Relaxed structures: Pm-3m LaB6(111) on P-3m1 MgBr2(0001)

3 cells of LaB6(111) on 7 of MgBr2(0001), with [11-2] along [5-4-10]; the film is strained by −0.4% and −0.4% in the plane and +0.2% along its normal. The learned potential PET-MAD placed the film on the substrate, for up to three pairs of terminations. DFT then relaxed up to 6 Å on each side of the interface, with the rest of the substrate held and the rest of the film rigid, and the same atoms of each slab alone.

The interface (90 B, 42 Br, 15 La and 21 Mg atoms), relaxed in r2SCAN+rVV10:
168
Lattice="-1.9118 9.9341 0 -7.6472 -6.6227 0 0 0 43.2" pbc="T T F"
Br -7.645 -2.206 7.159
Br -3.822 -2.206 7.159
Br -5.733 1.105 7.159
Br -1.91 1.105 7.159
Br -7.645 4.416 7.159
Br -3.822 4.416 7.159
Br -1.91 7.728 7.159
Mg -5.735 -3.309 8.662
Mg -7.647 0.002 8.662
Mg -3.823 0.002 8.662
Mg 0 0.002 8.662
Mg -5.735 3.314 8.662
Mg -1.912 3.314 8.662
Mg -3.823 6.625 8.662
Br -7.645 -4.414 10.156
Br -5.733 -1.102 10.156
Br -1.909 -1.103 10.156
Br -7.645 2.209 10.156
Br -3.821 2.209 10.156
Br -5.733 5.52 10.156
Br -1.909 5.52 10.156
Br -7.647 -2.208 13.416
Br -3.824 -2.208 13.416
Br -5.735 1.104 13.416
Br -1.912 1.104 13.416
Br -7.647 4.415 13.416
Br -3.824 4.415 13.416
Br -1.912 7.727 13.416
Mg -5.735 -3.311 14.914
Mg -7.647 0 14.914
Mg -3.824 0 14.914
Mg 0 0 14.914
Mg -5.735 3.311 14.914
Mg -1.912 3.311 14.914
Mg -3.824 6.623 14.914
Br -7.647 -4.415 16.411
Br -5.735 -1.104 16.411
Br -1.912 -1.104 16.411
Br -7.647 2.208 16.411
Br -3.824 2.208 16.411
Br -5.735 5.519 16.411
Br -1.912 5.519 16.411
Br -3.816 -2.241 19.513
Br -7.709 -2.213 19.627
Br -5.748 1.131 19.607
Br -1.88 1.117 19.644
Br -7.67 4.369 19.628
Br -1.899 7.709 19.637
Br -3.818 4.368 19.681
Mg -5.74 -3.316 21.025
Mg -3.821 -0.036 21.018
Mg -7.641 0.002 21.135
Mg -3.849 6.616 21.083
Mg -5.761 3.29 21.172
Mg -1.907 3.292 21.199
Mg -1.911 9.908 21.179
Br -5.695 -1.125 22.494
Br -1.96 -1.148 22.562
Br -5.782 5.545 22.567
Br -7.61 -4.405 22.656
Br -3.825 2.125 22.662
Br -7.647 2.184 22.68
Br -1.932 5.539 22.682
B -7.323 -1.767 25.772
B -5.739 -1.465 25.79
B -1.58 -0.662 25.771
B -6.796 -0.243 25.779
B -1.049 0.861 25.772
B -5.405 3.75 25.786
B -3.822 4.053 25.788
B -4.872 5.274 25.78
B -1.906 9.576 25.783
La -5.976 -4.474 26.201
La -4.054 1.064 26.196
La -2.138 6.551 26.192
B -2.666 -1.604 26.548
B -5.146 6.688 26.548
B -4.378 -1.933 26.56
B -7.058 1.168 26.557
B -1.32 2.269 26.554
B -8.203 2.481 26.569
B -6.492 2.809 26.558
B -2.464 3.583 26.562
B -0.756 3.912 26.553
B -8.197 -3.696 28.015
B -4.186 -2.931 28.012
B -3.613 -1.265 28.011
B -8.011 1.483 28.019
B -6.287 1.821 28.018
B -2.273 2.585 28.015
B -7.439 3.147 28.02
B -1.703 4.251 28.015
B -4.373 7.342 28.009
La -6.62 -1.155 28.568
La -0.879 -0.052 28.566
La -4.706 4.361 28.57
B -6.931 -4.133 29.006
B -5.196 -3.808 29.005
B -3.868 0.046 29.005
B -9.021 0.605 29.006
B -5.019 1.384 29.007
B -3.284 1.709 29.006
B -7.692 4.463 29.007
B -1.958 5.566 29.005
B -3.108 6.904 29.004
B -6.745 -5.129 30.443
B -6.153 -3.47 30.442
B -8.838 -0.397 30.443
B -4.832 0.388 30.443
B -3.102 0.706 30.442
B -4.242 2.048 30.442
B -6.925 5.123 30.443
B -2.923 5.908 30.442
B -2.332 7.567 30.442
La -3.421 -2.263 30.946
La -7.244 2.153 30.946
La -1.509 3.256 30.946
B -6.395 -2.138 31.417
B -7.561 -0.852 31.419
B -5.864 -0.489 31.418
B -1.826 0.251 31.419
B -0.129 0.615 31.418
B -4.483 3.381 31.417
B -5.649 4.666 31.419
B -3.952 5.03 31.418
B -2.572 8.9 31.417
B -7.37 -1.824 32.871
B -5.651 -1.487 32.872
B -1.635 -0.721 32.871
B -6.803 -0.167 32.87
B -1.068 0.936 32.87
B -9.475 2.928 32.872
B -5.458 3.695 32.871
B -3.739 4.032 32.872
B -4.891 5.352 32.87
La -5.968 -4.476 33.304
La -4.056 1.043 33.304
La -2.144 6.562 33.304
B -2.663 -1.611 33.848
B -7.058 1.168 33.848
B -1.323 2.272 33.848
B -6.487 2.804 33.848
B -0.751 3.908 33.848
B -5.146 6.687 33.848
B -4.366 -1.933 33.85
B -8.189 2.482 33.85
B -2.454 3.586 33.85
B -4.17 -2.913 35.33
B -3.605 -1.293 35.334
B -7.994 1.502 35.33
B -6.306 1.825 35.33
B -2.258 2.606 35.33
B -0.571 2.929 35.33
B -7.429 3.122 35.334
B -1.694 4.226 35.334
B -4.394 7.344 35.33
La -6.614 -1.164 35.659
La -0.879 -0.06 35.659
La -4.703 4.355 35.659
B -6.847 -4.17 36.069
B -5.264 -3.864 36.075
B -3.879 0.135 36.072
B -4.935 1.349 36.069
B -3.353 1.655 36.075
B -7.703 4.55 36.072
B -1.967 5.654 36.072
B -3.023 6.868 36.069
B -1.441 7.173 36.075

The strained slab of Pm-3m LaB6(111) alone (90 B and 15 La atoms), relaxed in r2SCAN+rVV10:
105
Lattice="-1.9118 9.9341 0 -7.6472 -6.6227 0 0 0 24" pbc="T T F"
B -7.32 -1.769 6.827
B -5.733 -1.466 6.836
B -1.585 -0.665 6.827
B -6.789 -0.243 6.827
B -1.053 0.861 6.827
B -5.408 3.75 6.827
B -3.821 4.053 6.836
B -4.877 5.276 6.827
B -1.909 9.572 6.836
La -5.967 -4.474 7.279
La -4.056 1.045 7.279
La -2.144 6.564 7.279
B -4.38 -1.935 7.628
B -2.667 -1.606 7.617
B -7.058 1.165 7.617
B -1.322 2.269 7.617
B -8.203 2.48 7.628
B -6.49 2.809 7.617
B -2.468 3.584 7.628
B -0.755 3.913 7.617
B -5.146 6.684 7.617
B -8.199 -3.698 9.079
B -4.188 -2.934 9.08
B -3.616 -1.268 9.08
B -8.011 1.481 9.08
B -6.287 1.821 9.079
B -2.276 2.585 9.08
B -7.44 3.147 9.08
B -1.704 4.251 9.08
B -4.375 7.34 9.079
La -6.617 -1.159 9.631
La -0.882 -0.055 9.631
La -4.705 4.36 9.631
B -6.934 -4.135 10.073
B -5.197 -3.81 10.072
B -3.869 0.045 10.072
B -9.02 0.605 10.072
B -5.022 1.384 10.073
B -3.285 1.709 10.072
B -7.693 4.46 10.072
B -1.958 5.564 10.072
B -3.11 6.903 10.073
B -6.746 -5.131 11.509
B -6.155 -3.472 11.509
B -8.838 -0.399 11.509
B -4.834 0.387 11.509
B -3.103 0.705 11.509
B -4.243 2.047 11.509
B -6.926 5.12 11.509
B -2.922 5.906 11.509
B -2.331 7.566 11.509
La -3.421 -2.264 12.012
La -7.245 2.151 12.012
La -1.51 3.255 12.012
B -6.396 -2.14 12.483
B -7.562 -0.854 12.485
B -5.865 -0.491 12.484
B -1.827 0.249 12.485
B -0.129 0.613 12.484
B -4.484 3.379 12.483
B -5.65 4.665 12.485
B -3.953 5.029 12.484
B -2.572 8.898 12.483
B -7.371 -1.826 13.937
B -5.652 -1.489 13.938
B -1.635 -0.722 13.937
B -6.804 -0.169 13.936
B -1.068 0.935 13.936
B -9.475 2.926 13.938
B -5.459 3.693 13.937
B -3.74 4.03 13.938
B -4.892 5.35 13.936
La -5.968 -4.478 14.37
La -4.056 1.041 14.37
La -2.145 6.56 14.37
B -4.367 -1.935 14.916
B -2.664 -1.613 14.914
B -7.059 1.167 14.914
B -1.323 2.27 14.914
B -8.19 2.48 14.916
B -6.488 2.802 14.914
B -2.455 3.584 14.916
B -0.752 3.906 14.914
B -5.147 6.685 14.914
B -4.171 -2.915 16.396
B -3.606 -1.295 16.4
B -7.995 1.5 16.396
B -6.307 1.823 16.396
B -2.259 2.604 16.396
B -0.571 2.927 16.396
B -7.43 3.12 16.4
B -1.694 4.224 16.4
B -4.395 7.342 16.396
La -6.615 -1.166 16.725
La -0.88 -0.062 16.725
La -4.704 4.353 16.725
B -6.848 -4.172 17.135
B -5.265 -3.866 17.141
B -3.88 0.133 17.137
B -4.936 1.347 17.135
B -3.353 1.653 17.141
B -7.704 4.548 17.137
B -1.968 5.652 17.137
B -3.024 6.866 17.135
B -1.442 7.172 17.141
